Relaxed point defects in LaVO4 (I41/amd)

Each is one defect in a periodic cell, named by the atoms that it adds and removes. Nearby atoms may have rearranged, and its site needn't be the most stable one. Unless it was free, the lattice is the bulk crystal's, which may come from another functional.

One interstitial Sc atom (La8O32ScV8, charge +3), loosely relaxed in r2SCAN:
49
Lattice="0 7.468 -6.5431 7.468 0 -6.5431 -7.468 0 -6.5431" pbc="T T T"
O -1.417 5.747 -16.713
O 1.262 5.73 -16.725
V -0.124 5.777 -15.625
O -3.774 6.895 -15.037
O 3.772 6.931 -15.035
O 0.168 4.25 -14.832
O -0.16 6.972 -14.433
V 3.614 5.59 -13.991
V -3.786 5.57 -13.936
La -0.073 1.806 -13.821
O 4.958 5.439 -12.949
O -2.408 5.561 -12.885
O 2.336 5.76 -12.873
O -5.077 5.625 -12.806
La -0.014 5.563 -12.292
O 0.066 3.193 -11.769
O -0.035 0.55 -11.72
O 3.667 3.281 -11.168
O -4.148 3.273 -11.047
La -3.571 5.856 -10.752
La 3.652 5.636 -10.688
V 0.033 1.893 -10.639
O -1.321 5.523 -10.134
O 1.289 5.638 -10.13
Sc -5.782 3.75 -9.826
O 1.33 1.838 -9.526
O -1.279 1.955 -9.53
La 3.696 1.92 -8.979
V -0.009 5.585 -9.02
La -3.532 1.693 -8.902
O -4.164 4.261 -8.603
O 3.637 4.268 -8.492
O 0.03 4.287 -7.885
O -0.07 6.926 -7.938
La 0.022 1.908 -7.368
O 2.37 1.784 -6.792
O -5.044 1.909 -6.849
O -2.37 1.985 -6.774
O 4.991 2.111 -6.709
La -0.098 5.666 -5.826
V -3.751 1.979 -5.725
V 3.643 1.957 -5.672
O -0.124 0.503 -5.226
O 0.186 3.225 -4.826
O 3.802 0.615 -4.63
O -3.727 0.656 -4.625
V -0.094 1.699 -4.031
O -1.385 1.734 -2.943
O 1.29 1.761 -2.926

One interstitial Sc atom (La8O32ScV8, charge +1), loosely relaxed in r2SCAN:
49
Lattice="0 7.468 -6.5431 7.468 0 -6.5431 -7.468 0 -6.5431" pbc="T T T"
O 1.271 5.637 -16.698
V -0.087 5.512 -15.568
O 3.457 6.942 -15.209
O -3.751 6.982 -14.968
O -0.071 6.893 -14.56
O -0.03 4.213 -14.465
V 3.634 5.694 -13.985
La 0.034 1.809 -13.911
V -3.821 5.7 -13.839
O 2.356 5.617 -12.851
O 4.985 5.801 -12.927
O -2.422 5.588 -12.831
O -5.069 5.868 -12.612
La 0.006 5.596 -12.307
O -0.022 3.231 -11.815
O 0.066 0.463 -11.698
O -3.707 3.127 -11.151
O 3.872 3.267 -11.141
Sc 1.769 0.097 -10.63
V -0.119 1.985 -10.64
La -3.505 5.37 -10.632
La 3.702 5.632 -10.636
O 6.067 5.465 -10.132
O -1.26 5.573 -10.119
O 1.362 5.583 -10.14
O 1.4 1.807 -9.575
O -1.359 1.889 -9.456
La -3.728 1.86 -8.964
V 0.071 5.564 -9.018
La 3.843 2.017 -8.918
O -3.72 4.287 -8.437
O 3.539 4.345 -8.348
O 0.062 4.226 -7.928
O 0.064 6.876 -7.913
La 0.057 1.832 -7.357
O 2.456 1.802 -6.816
O 5.104 1.798 -6.794
O -2.346 1.894 -6.807
O -5.023 1.938 -6.713
La -0.15 5.496 -5.808
V 3.764 1.793 -5.706
V -3.644 1.954 -5.703
O 0.031 0.513 -5.203
O 0.037 3.157 -5.194
O 3.746 0.501 -4.585
O -3.774 0.594 -4.574
V 0.037 1.83 -4.094
O -1.288 1.829 -2.989
O 1.351 1.836 -2.98

One interstitial Sc atom (La8O32ScV8, charge +2, atomic moments summing to 0.9 μB), loosely relaxed in r2SCAN:
49
Lattice="0 7.468 -6.5431 7.468 0 -6.5431 -7.468 0 -6.5431" pbc="T T T"
O -1.424 5.726 -16.76
O 1.267 5.726 -16.764
V -0.144 5.804 -15.629
O -3.744 6.892 -15.041
O 3.768 6.925 -15.037
O 0.195 4.252 -14.795
O -0.132 6.992 -14.398
V 3.623 5.577 -13.996
V -3.771 5.565 -13.944
La -0.064 1.851 -13.847
O 4.972 5.424 -12.966
O -2.408 5.544 -12.878
O 2.357 5.742 -12.864
O -5.067 5.634 -12.827
La -0.005 5.589 -12.313
O 0.064 3.206 -11.751
O -0.04 0.566 -11.727
O 3.66 3.268 -11.159
O -4.146 3.268 -11.04
La 3.673 5.629 -10.697
La -3.596 5.829 -10.747
V 0.022 1.896 -10.635
O -1.326 5.54 -10.134
O 1.301 5.654 -10.131
Sc -5.846 3.756 -9.818
O 1.326 1.836 -9.527
O -1.299 1.95 -9.528
La 3.696 1.904 -8.961
V -0.005 5.595 -9.026
La -3.568 1.702 -8.91
O -4.151 4.256 -8.608
O 3.644 4.261 -8.499
O 0.042 4.286 -7.905
O -0.064 6.927 -7.936
La 0.013 1.897 -7.348
O 2.372 1.792 -6.795
O -5.045 1.892 -6.834
O -2.385 1.986 -6.779
O 4.989 2.115 -6.69
La -0.08 5.645 -5.809
V -3.751 1.966 -5.715
V 3.636 1.959 -5.662
O -0.115 0.501 -5.258
O 0.203 3.24 -4.855
O -3.717 0.64 -4.619
O 3.789 0.608 -4.626
V -0.119 1.692 -4.031
O -1.402 1.759 -2.905
O 1.281 1.77 -2.897

One interstitial Sc atom (La8O32ScV8, charge +3), relaxed in HSE06:
49
Lattice="0 7.468 -6.5431 7.468 0 -6.5431 -7.468 0 -6.5431" pbc="T T T"
O -1.409 5.742 -16.709
O 1.253 5.719 -16.731
V -0.124 5.774 -15.632
O -3.759 6.883 -15.034
O 3.766 6.916 -15.023
O 0.167 4.263 -14.839
O -0.156 6.961 -14.447
V 3.608 5.587 -13.982
V -3.773 5.568 -13.936
La -0.058 1.81 -13.829
O 4.947 5.441 -12.956
O -2.407 5.562 -12.885
O 2.337 5.752 -12.874
O -5.057 5.628 -12.817
La -0.012 5.565 -12.284
O 0.061 3.181 -11.765
O -0.046 0.562 -11.725
O 3.671 3.269 -11.17
O -4.151 3.26 -11.047
La -3.568 5.861 -10.755
La 3.647 5.628 -10.69
V 0.023 1.889 -10.64
O -1.316 5.532 -10.128
O 1.28 5.645 -10.12
Sc -5.777 3.752 -9.826
O 1.313 1.835 -9.537
O -1.279 1.949 -9.534
La 3.677 1.915 -8.969
V -0.013 5.59 -9.02
La -3.532 1.681 -8.902
O -4.165 4.271 -8.603
O 3.645 4.274 -8.486
O 0.032 4.301 -7.892
O -0.073 6.919 -7.939
La 0.022 1.913 -7.375
O 2.371 1.787 -6.782
O -5.023 1.907 -6.841
O -2.374 1.982 -6.774
O 4.981 2.106 -6.701
La -0.092 5.672 -5.83
V -3.74 1.976 -5.722
V 3.64 1.953 -5.674
O -0.124 0.521 -5.213
O 0.182 3.223 -4.819
O 3.798 0.621 -4.638
O -3.721 0.662 -4.625
V -0.096 1.709 -4.027
O -1.381 1.738 -2.949
O 1.28 1.776 -2.927

One interstitial Sc atom (La8O32ScV8, charge +2, atomic moments summing to 0.9 μB), loosely relaxed in HSE06:
49
Lattice="0 7.468 -6.5431 7.468 0 -6.5431 -7.468 0 -6.5431" pbc="T T T"
O -1.416 5.721 -16.817
O 1.283 5.681 -16.796
V -0.186 5.84 -15.626
O -3.695 6.883 -15.051
O 3.766 6.922 -15.035
O 0.232 4.234 -14.773
O -0.112 6.998 -14.355
V -3.741 5.562 -13.96
V 3.629 5.59 -13.989
La -0.079 1.862 -13.839
O 4.974 5.44 -12.984
O -2.4 5.532 -12.886
O -5.036 5.637 -12.869
O 2.376 5.744 -12.858
La 0.007 5.577 -12.321
O -0.045 0.585 -11.727
O 0.055 3.196 -11.741
O 3.652 3.25 -11.18
O -4.172 3.248 -11.026
La -3.609 5.817 -10.762
La 3.686 5.623 -10.702
V 0.016 1.895 -10.632
O -1.32 5.541 -10.126
O 1.288 5.657 -10.112
Sc -5.859 3.806 -9.709
O 1.313 1.834 -9.536
O -1.298 1.936 -9.535
La 3.669 1.902 -8.968
V -0.014 5.6 -9.018
La -3.562 1.694 -8.918
O -4.128 4.264 -8.591
O 3.67 4.265 -8.509
O 0.037 4.297 -7.905
O -0.073 6.931 -7.94
La 0.005 1.883 -7.37
O 2.356 1.803 -6.788
O -5.04 1.884 -6.843
O -2.392 1.979 -6.782
O 4.961 2.124 -6.686
La -0.051 5.669 -5.81
V -3.755 1.956 -5.729
V 3.615 1.968 -5.664
O -0.131 0.518 -5.196
O 0.171 3.207 -4.819
O -3.722 0.643 -4.633
O 3.774 0.623 -4.642
V -0.098 1.708 -4.011
O 1.273 1.748 -2.913
O -1.399 1.757 -2.94

One interstitial Sc atom (La8O32ScV8, charge +1), loosely relaxed in HSE06:
49
Lattice="0 7.468 -6.5431 7.468 0 -6.5431 -7.468 0 -6.5431" pbc="T T T"
O -1.387 5.488 -16.672
O 1.281 5.702 -16.694
V -0.08 5.527 -15.584
O 3.525 6.937 -15.141
O -3.756 6.962 -14.966
O -0.01 4.219 -14.533
O -0.076 6.861 -14.545
V 3.653 5.677 -13.962
La 0.042 1.802 -13.895
V -3.809 5.679 -13.854
O 2.371 5.618 -12.851
O 4.985 5.76 -12.902
O -2.435 5.59 -12.838
O -5.071 5.796 -12.679
La 0.003 5.555 -12.315
O 0.032 3.232 -11.889
O 0.078 0.443 -11.783
O -3.665 3.141 -11.135
O 3.848 3.252 -11.145
Sc 1.648 0.216 -10.621
V -0.162 2.03 -10.636
La -3.552 5.418 -10.643
La 3.686 5.644 -10.635
O -1.278 5.536 -10.136
O 1.341 5.56 -10.129
O 1.423 1.801 -9.48
O -1.364 1.837 -9.385
La -3.687 1.86 -8.953
V 0.041 5.549 -9.037
La 3.833 2.005 -8.899
O -3.721 4.306 -8.438
O 3.58 4.346 -8.373
O 0.021 6.86 -7.965
O 0.026 4.236 -7.942
La 0.063 1.831 -7.375
O 2.478 1.844 -6.762
O 5.1 1.83 -6.786
O -4.991 1.95 -6.733
O -2.353 1.87 -6.734
La -0.133 5.506 -5.83
V 3.787 1.821 -5.689
V -3.664 1.943 -5.687
O 0.046 0.513 -5.188
O 0.047 3.152 -5.181
O 3.771 0.522 -4.596
O -3.846 0.583 -4.575
V 0.042 1.826 -4.094
O -1.284 1.818 -3.007
O 1.354 1.827 -2.999
